Relaxed surfaces of Ta3Ni7Sb2 (P-4m2)

Miller indices refer to the conventional cell with roughly a = 3.7 Å, c = 13.3 Å. A slab's termination, or an adsorbate's site, needn't be the most stable one. Unless it was free, the lattice is the bulk crystal's, which may come from another functional.

A (001) slab (7 Ni, 2 Sb and 3 Ta atoms), relaxed in RPBE:
12
Lattice="3.6268 0 0 0 3.6268 0 0 0 26.7464" pbc="T T F"
Sb 1.813 0 7.385
Ni 0 0 9.432
Ta 1.813 1.813 9.614
Ni 0 1.813 11.43
Ni 1.813 0 11.474
Ta 0 0 13.373
Ni 1.813 1.813 13.373
Ni 1.813 0 15.317
Ni 0 1.813 15.272
Ta 1.813 1.813 17.132
Ni 0 0 17.315
Sb 0 1.813 19.361

A (001) slab with H added as an adsorbate (1 H, 14 Ni, 4 Sb and 6 Ta atoms), relaxed in RPBE with the first 18 atoms held:
25
Lattice="3.6268 3.6268 0 -3.6268 3.6268 0 0 0 26.7464" pbc="T T F"
Sb -1.813 3.627 6.135
Sb 1.813 3.627 6.135
Ni 0 0 8.182
Ni 0 3.627 8.182
Ta -1.813 1.813 8.364
Ta 1.813 1.813 8.364
Ni 0 1.813 10.18
Ni -1.813 3.627 10.224
Ni 1.813 3.627 10.224
Ni 0 5.44 10.18
Ta 0 0 12.123
Ni -1.813 1.813 12.123
Ni 1.813 1.813 12.123
Ta 0 3.627 12.123
Ni 0 1.813 14.022
Ni 0 5.44 14.022
Ni -1.813 3.627 14.067
Ni 1.813 3.627 14.067
Ta 1.813 1.925 15.913
Ta 1.813 5.329 15.913
Ni -3.54 3.627 16.151
Ni -0.086 3.627 16.151
H -1.813 3.627 16.566
Sb 0 1.813 18.157
Sb 0 5.44 18.157

A (001) slab with H added as an adsorbate (1 H, 14 Ni, 4 Sb and 6 Ta atoms), relaxed in RPBE with the first 18 atoms held:
25
Lattice="3.6268 3.6268 0 -3.6268 3.6268 0 0 0 26.7464" pbc="T T F"
Sb -1.813 3.627 6.135
Sb 1.813 3.627 6.135
Ni 0 0 8.182
Ni 0 3.627 8.182
Ta -1.813 1.813 8.364
Ta 1.813 1.813 8.364
Ni 0 1.813 10.18
Ni -1.813 3.627 10.224
Ni 1.813 3.627 10.224
Ni 0 5.44 10.18
Ta 0 0 12.123
Ni -1.813 1.813 12.123
Ni 1.813 1.813 12.123
Ta 0 3.627 12.123
Ni 0 1.813 14.022
Ni 0 5.44 14.022
Ni -1.813 3.627 14.067
Ni 1.813 3.627 14.067
Ta -1.813 1.813 15.819
Ta 1.813 1.813 15.96
Ni 0 0 16.067
Ni 0 3.627 16.067
H 1.813 1.813 17.855
Sb -0.228 1.813 18.164
Sb 0.228 5.44 18.164

A (001) slab with S added as an adsorbate (14 Ni, 1 S, 4 Sb and 6 Ta atoms), relaxed in RPBE with the first 18 atoms held:
25
Lattice="3.6268 3.6268 0 -3.6268 3.6268 0 0 0 26.7464" pbc="T T F"
Sb -1.813 3.627 6.135
Sb 1.813 3.627 6.135
Ni 0 0 8.182
Ni 0 3.627 8.182
Ta -1.813 1.813 8.364
Ta 1.813 1.813 8.364
Ni 0 1.813 10.18
Ni -1.813 3.627 10.224
Ni 1.813 3.627 10.224
Ni 0 5.44 10.18
Ta 0 0 12.123
Ni -1.813 1.813 12.123
Ni 1.813 1.813 12.123
Ta 0 3.627 12.123
Ni 0 1.813 14.022
Ni 0 5.44 14.022
Ni -1.813 3.627 14.067
Ni 1.813 3.627 14.067
Ni 0 3.627 15.753
Ta -1.813 1.813 15.953
Ta 1.813 1.813 15.953
Ni 0 0 16.055
Sb 0 1.789 18.244
Sb 0 5.465 18.244
S 0 0 19.991

A (001) slab with S added as an adsorbate (14 Ni, 1 S, 4 Sb and 6 Ta atoms), relaxed in RPBE with the first 18 atoms held:
25
Lattice="3.6268 3.6268 0 -3.6268 3.6268 0 0 0 26.7464" pbc="T T F"
Sb -1.813 3.627 6.135
Sb 1.813 3.627 6.135
Ni 0 0 8.182
Ni 0 3.627 8.182
Ta -1.813 1.813 8.364
Ta 1.813 1.813 8.364
Ni 0 1.813 10.18
Ni -1.813 3.627 10.224
Ni 1.813 3.627 10.224
Ni 0 5.44 10.18
Ta 0 0 12.123
Ni -1.813 1.813 12.123
Ni 1.813 1.813 12.123
Ta 0 3.627 12.123
Ni 0 1.813 14.022
Ni 0 5.44 14.022
Ni -1.813 3.627 14.067
Ni 1.813 3.627 14.067
Ta -1.728 1.813 15.917
Ta 1.727 1.813 15.922
Ni -0.001 3.712 15.949
Ni -0.001 7.17 15.939
Sb 0.011 5.451 18.094
Sb 0.013 1.834 18.211
S -0.034 1.898 20.475
